Relaxed structures from a DFT study of these cases:
- the etch reaction ZnO(s) + 2 CH3OH(g) → Zn(OCH3)2(g) + H2O(g) of bulk ZnO (P63mc)
- a top Zn atom (originally bonded to 3 O) carrying 1 OCH3 (the surface has 1 H on its O atoms) on bare wurtzite ZnO(10-10)
- a top Zn atom (originally bonded to 3 O) carrying 2 OCH3 (the surface has 2 H on its O atoms) on bare wurtzite ZnO(10-10)
- the reaction Zn* + 2 CH3OH(g) → Zn vacancy holding 2 H + Zn(OCH3)2(g) at a top Zn atom (originally bonded to 3 O) on bare wurtzite ZnO(10-10)
- the reaction Zn(OCH3)2* + 2 H* (on O) → Zn vacancy holding 2 H + Zn(OCH3)2(g) at a top Zn atom (originally bonded to 3 O) on bare wurtzite ZnO(10-10)
- the reaction Zn(OCH3)* + CH3OH(g) → Zn(OCH3)2* + H* (on O) at a top Zn atom (originally bonded to 3 O) on bare wurtzite ZnO(10-10)

They can include metastable forms and reference structures, such as a clean host or a free molecule. Learned potentials proposed many of the starting structures, and made any amorphous part.

A slab (2 C, 8 H, 66 O and 64 Zn atoms), relaxed in r2SCAN+rVV10 with the first 64 atoms held:
140
Lattice="12.232 0 0 -5.4269 10.9622 0 0 0 30" pbc="T T F"
O 2.527 0.332 6
O 8.643 0.332 6
O 4.228 3.072 6
O 10.344 3.072 6
O -0.187 5.813 6
O 5.929 5.813 6
O 1.514 8.554 6
O 7.63 8.554 6
Zn 0.992 1.289 6.344
Zn 7.108 1.289 6.344
Zn 2.693 4.03 6.344
Zn 8.809 4.03 6.344
Zn -1.722 6.77 6.344
Zn 4.394 6.77 6.344
Zn -0.02 9.511 6.344
Zn 6.096 9.511 6.344
Zn 3.892 1.382 6.815
Zn 10.008 1.382 6.815
Zn -0.522 4.123 6.815
Zn 5.593 4.123 6.815
Zn 1.179 6.863 6.815
Zn 7.295 6.863 6.815
Zn -3.236 9.604 6.815
Zn 2.88 9.604 6.815
O 5.562 0.35 6.964
O 11.678 0.35 6.964
O 1.147 3.091 6.964
O 7.263 3.091 6.964
O 2.848 5.832 6.964
O 8.964 5.832 6.964
O -1.566 8.572 6.964
O 4.55 8.572 6.964
O 3.349 1.715 8.765
O 9.465 1.715 8.765
O -1.066 4.455 8.765
O 5.05 4.455 8.765
O 0.635 7.196 8.765
O 6.751 7.196 8.765
O -3.779 9.936 8.765
O 2.336 9.936 8.765
Zn 6.102 0.01 8.878
Zn 12.218 0.01 8.878
Zn 1.687 2.75 8.878
Zn 7.803 2.75 8.878
Zn 3.389 5.491 8.878
Zn 9.505 5.491 8.878
Zn -1.026 8.231 8.878
Zn 5.09 8.231 8.878
Zn 3.021 0.02 9.675
Zn 9.136 0.02 9.675
Zn 4.722 2.76 9.675
Zn 10.838 2.76 9.675
Zn 0.307 5.501 9.675
Zn 6.423 5.501 9.675
Zn 2.008 8.242 9.675
Zn 8.124 8.242 9.675
O 0.285 1.722 9.758
O 6.401 1.722 9.758
O 1.986 4.463 9.758
O 8.102 4.463 9.758
O -2.428 7.203 9.758
O 3.688 7.203 9.758
O -0.727 9.944 9.758
O 5.389 9.944 9.758
O 10.309 3.071 11.542
O -0.201 5.838 11.541
O 5.851 5.811 11.522
O 7.59 8.615 11.521
O 2.511 0.3 11.594
O 8.622 0.391 11.591
Zn 0.83 1.357 11.632
Zn 6.93 1.415 11.647
O 4.249 3.095 11.595
Zn 2.555 4.13 11.631
Zn 8.658 4.115 11.617
Zn -1.862 6.862 11.607
Zn 4.194 6.878 11.638
O 1.447 8.53 11.594
Zn -0.209 9.612 11.642
Zn 5.898 9.626 11.636
Zn 7.276 6.869 12.317
Zn 3.901 1.373 12.447
Zn -0.471 4.086 12.393
Zn 2.819 9.634 12.44
Zn 10.035 1.418 12.535
O 1.187 3.059 12.501
Zn 5.604 4.178 12.537
O 8.943 5.85 12.493
Zn 1.155 6.81 12.546
O 4.482 8.602 12.492
Zn -3.288 9.565 12.531
O 5.577 0.337 12.575
O 11.674 0.341 12.555
O 7.276 3.119 12.591
O 2.848 5.82 12.564
O -1.591 8.548 12.572
O 6.712 7.206 14.102
O -1.13 4.498 14.151
Zn -2.709 5.54 14.316
O 3.366 1.703 14.366
Zn 5.056 8.237 14.38
Zn -0.981 8.264 14.424
O 2.329 9.93 14.394
Zn 6.084 0.021 14.542
Zn 12.197 0.03 14.497
O 9.524 1.786 14.476
Zn 7.797 2.702 14.456
Zn 1.665 2.755 14.457
O 5.125 4.521 14.475
Zn 3.35 5.482 14.508
O 0.582 7.088 14.487
O -3.812 9.835 14.466
Zn 4.871 2.699 14.991
Zn 2.147 8.093 14.976
Zn -2.293 10.87 14.981
Zn 3.898 10.901 14.971
O 0.317 1.701 15.268
O 6.424 1.736 15.346
Zn -1.196 2.843 15.297
O 2.014 4.424 15.292
O 8.086 4.54 15.326
Zn 0.308 5.238 15.317
Zn 6.366 5.731 15.331
O 3.734 7.189 15.296
Zn 7.886 8.173 15.311
O -0.733 9.916 15.336
O 5.416 9.888 15.292
O -2.488 7.243 15.378
H 8.398 4.451 16.236
O -0.833 4.237 16.699
O 7.031 7.003 16.695
C -2.106 7.177 16.775
H -1.205 6.574 16.9
H -1.915 8.192 17.135
H -0.297 3.874 17.412
H -2.911 6.722 17.353
H 5.421 8.127 17.41
C 6.249 7.511 17.773
H 5.841 6.684 18.362
H 6.879 8.12 18.431

A molecule (2 C, 6 H, 2 O and 1 Zn atoms), relaxed in r2SCAN+rVV10:
11
pbc="F F F"
Zn -0.158 -0.255 -0.51
O 0.333 -1.851 0.004
C 0.03 -2.377 1.282
H 0.434 -3.392 1.33
H -1.049 -2.436 1.468
H 0.485 -1.797 2.094
O -0.713 1.248 -1.206
C 0.02 2.456 -1.124
H -0.57 3.237 -1.611
H 0.986 2.396 -1.638
H 0.202 2.771 -0.09
